Relaxed structures from a DFT study of atomic Br adsorbed on Al-terminated γ-TiAl(110)

They can include metastable forms and reference structures, such as a clean host or a free molecule. Learned potentials proposed many of the starting structures, and made any amorphous part.

A slab (Al48BrTi36), relaxed in rev-vdW-DF2 with the first 48 atoms held:
85
Lattice="12.1905 0 0 -4.0635 11.2331 0 0 0 25" pbc="T T F"
Al 0 1.404 6
Al 4.064 1.404 6
Al 8.127 1.404 6
Al 0 4.212 6
Al 4.064 4.212 6
Al 8.127 4.212 6
Al 0 7.021 6
Al 4.064 7.021 6
Al 8.127 7.021 6
Al 0 9.829 6
Al 4.064 9.829 6
Al 8.127 9.829 6
Ti 2.032 0 7.404
Ti 6.095 0 7.404
Ti 10.159 0 7.404
Ti 2.032 2.808 7.404
Ti 6.095 2.808 7.404
Ti 10.159 2.808 7.404
Ti -2.032 5.617 7.404
Ti 2.032 5.617 7.404
Ti 6.095 5.617 7.404
Ti -2.032 8.425 7.404
Ti 2.032 8.425 7.404
Ti 6.095 8.425 7.404
Al 0 1.404 8.808
Al 4.064 1.404 8.808
Al 8.127 1.404 8.808
Al 0 4.212 8.808
Al 4.064 4.212 8.808
Al 8.127 4.212 8.808
Al 0 7.021 8.808
Al 4.064 7.021 8.808
Al 8.127 7.021 8.808
Al 0 9.829 8.808
Al 4.064 9.829 8.808
Al 8.127 9.829 8.808
Ti 2.032 0 10.212
Ti 6.095 0 10.212
Ti 10.159 0 10.212
Ti 2.032 2.808 10.212
Ti 6.095 2.808 10.212
Ti 10.159 2.808 10.212
Ti -2.032 5.617 10.212
Ti 2.032 5.617 10.212
Ti 6.095 5.617 10.212
Ti -2.032 8.425 10.212
Ti 2.032 8.425 10.212
Ti 6.095 8.425 10.212
Al 0.001 1.404 11.635
Al 4.061 1.403 11.636
Al 8.128 1.404 11.639
Al -0.001 4.213 11.635
Al 4.063 4.213 11.639
Al 8.129 4.213 11.636
Al -0.001 7.02 11.633
Al 4.064 7.014 11.623
Al 8.129 7.02 11.633
Al -0.001 9.829 11.633
Al 4.063 9.835 11.623
Al 8.129 9.829 11.633
Ti 6.1 0.006 13.049
Ti 10.155 0.005 13.047
Ti 2.026 2.802 13.048
Ti 6.095 2.808 13.043
Ti 10.164 2.815 13.047
Ti 2.036 5.612 13.048
Ti 6.09 5.611 13.048
Ti 2.024 8.424 13.01
Ti 6.103 8.425 13.01
Ti -2.031 5.621 13.051
Ti -2.031 8.425 13.058
Ti -2.032 11.229 13.051
Al -0.003 1.402 14.369
Al 4.064 1.401 14.368
Al 8.127 1.419 14.37
Al 0.003 4.214 14.369
Al 4.064 4.198 14.37
Al 8.126 4.216 14.368
Al 0.022 7.024 14.37
Al 4.062 6.974 14.434
Al 8.105 7.023 14.371
Al 0.022 9.826 14.371
Al 8.105 9.826 14.37
Al 4.063 9.876 14.434
Br 4.065 8.425 16.552

A slab (Al48BrTi36), relaxed in rev-vdW-DF2 with the first 48 atoms held:
85
Lattice="12.1905 0 0 -4.0635 11.2331 0 0 0 25" pbc="T T F"
Al 0 1.404 6
Al 4.064 1.404 6
Al 8.127 1.404 6
Al 0 4.212 6
Al 4.064 4.212 6
Al 8.127 4.212 6
Al 0 7.021 6
Al 4.064 7.021 6
Al 8.127 7.021 6
Al 0 9.829 6
Al 4.064 9.829 6
Al 8.127 9.829 6
Ti 2.032 0 7.404
Ti 6.095 0 7.404
Ti 10.159 0 7.404
Ti 2.032 2.808 7.404
Ti 6.095 2.808 7.404
Ti 10.159 2.808 7.404
Ti -2.032 5.617 7.404
Ti 2.032 5.617 7.404
Ti 6.095 5.617 7.404
Ti -2.032 8.425 7.404
Ti 2.032 8.425 7.404
Ti 6.095 8.425 7.404
Al 0 1.404 8.808
Al 4.064 1.404 8.808
Al 8.127 1.404 8.808
Al 0 4.212 8.808
Al 4.064 4.212 8.808
Al 8.127 4.212 8.808
Al 0 7.021 8.808
Al 4.064 7.021 8.808
Al 8.127 7.021 8.808
Al 0 9.829 8.808
Al 4.064 9.829 8.808
Al 8.127 9.829 8.808
Ti 2.032 0 10.212
Ti 6.095 0 10.212
Ti 10.159 0 10.212
Ti 2.032 2.808 10.212
Ti 6.095 2.808 10.212
Ti 10.159 2.808 10.212
Ti -2.032 5.617 10.212
Ti 2.032 5.617 10.212
Ti 6.095 5.617 10.212
Ti -2.032 8.425 10.212
Ti 2.032 8.425 10.212
Ti 6.095 8.425 10.212
Al 4.063 1.404 11.624
Al -0.003 4.201 11.635
Al 4.067 4.22 11.618
Al 8.126 4.212 11.636
Al -0.005 7.001 11.626
Al 4.068 7.041 11.626
Al 8.127 7.02 11.64
Al -0.003 9.821 11.618
Al 4.066 9.84 11.635
Al 8.128 9.83 11.636
Al -0.006 1.403 11.667
Al 8.133 1.405 11.668
Ti 2.054 2.831 13.036
Ti 6.077 2.84 13.034
Ti 2.062 5.625 13.015
Ti 6.065 5.65 13.029
Ti -2.002 8.391 13.029
Ti 2.001 8.416 13.015
Ti -2.014 11.202 13.034
Ti 2.009 11.21 13.036
Ti 10.164 0.005 13.125
Ti 10.154 2.803 13.125
Ti 10.158 5.565 13.063
Ti 6.097 8.476 13.063
Al 4.063 1.404 14.344
Al 0.076 4.235 14.355
Al 4.066 4.233 14.354
Al 8.048 4.249 14.358
Al 0.013 6.995 14.353
Al 4.051 7.046 14.353
Al 8.127 7.02 14.352
Al -0.003 9.809 14.354
Al 3.988 9.806 14.355
Al 8.207 9.792 14.358
Al 0.338 1.401 14.46
Al 7.789 1.407 14.461
Br 10.159 1.404 15.616

A slab (Al48BrTi36), relaxed in rev-vdW-DF2 with the first 48 atoms held:
85
Lattice="12.1905 0 0 -4.0635 11.2331 0 0 0 25" pbc="T T F"
Al 0 1.404 6
Al 4.064 1.404 6
Al 8.127 1.404 6
Al 0 4.212 6
Al 4.064 4.212 6
Al 8.127 4.212 6
Al 0 7.021 6
Al 4.064 7.021 6
Al 8.127 7.021 6
Al 0 9.829 6
Al 4.064 9.829 6
Al 8.127 9.829 6
Ti 2.032 0 7.404
Ti 6.095 0 7.404
Ti 10.159 0 7.404
Ti 2.032 2.808 7.404
Ti 6.095 2.808 7.404
Ti 10.159 2.808 7.404
Ti -2.032 5.617 7.404
Ti 2.032 5.617 7.404
Ti 6.095 5.617 7.404
Ti -2.032 8.425 7.404
Ti 2.032 8.425 7.404
Ti 6.095 8.425 7.404
Al 0 1.404 8.808
Al 4.064 1.404 8.808
Al 8.127 1.404 8.808
Al 0 4.212 8.808
Al 4.064 4.212 8.808
Al 8.127 4.212 8.808
Al 0 7.021 8.808
Al 4.064 7.021 8.808
Al 8.127 7.021 8.808
Al 0 9.829 8.808
Al 4.064 9.829 8.808
Al 8.127 9.829 8.808
Ti 2.032 0 10.212
Ti 6.095 0 10.212
Ti 10.159 0 10.212
Ti 2.032 2.808 10.212
Ti 6.095 2.808 10.212
Ti 10.159 2.808 10.212
Ti -2.032 5.617 10.212
Ti 2.032 5.617 10.212
Ti 6.095 5.617 10.212
Ti -2.032 8.425 10.212
Ti 2.032 8.425 10.212
Ti 6.095 8.425 10.212
Al 0 1.404 11.635
Al 4.061 1.397 11.634
Al 8.13 1.411 11.634
Al 0.003 4.22 11.639
Al 4.062 4.2 11.623
Al 8.126 4.22 11.64
Al 0.007 7.021 11.645
Al 4.064 7.021 11.628
Al 8.12 7.02 11.645
Al 0.002 9.821 11.64
Al 4.065 9.842 11.623
Al 8.124 9.822 11.639
Ti 6.096 0.002 13.04
Ti 10.164 0.006 13.041
Ti 2.027 2.802 13.041
Ti 6.094 2.806 13.04
Ti 2.072 5.615 13.046
Ti 6.054 5.614 13.046
Ti 2.073 8.427 13.046
Ti 6.055 8.427 13.046
Ti 10.164 2.823 13.051
Ti -2.031 5.628 13.071
Ti -2.032 8.414 13.071
Ti -2.038 11.219 13.051
Al 0 1.404 14.37
Al 4.061 1.393 14.364
Al 8.13 1.415 14.364
Al 0.02 4.224 14.371
Al 4.061 4.179 14.359
Al 8.109 4.222 14.37
Al 0.054 7.022 14.382
Al 8.073 7.02 14.382
Al 0.018 9.82 14.37
Al 8.107 9.818 14.371
Al 4.066 9.862 14.359
Al 4.064 7.021 14.621
Br 4.064 7.022 16.974
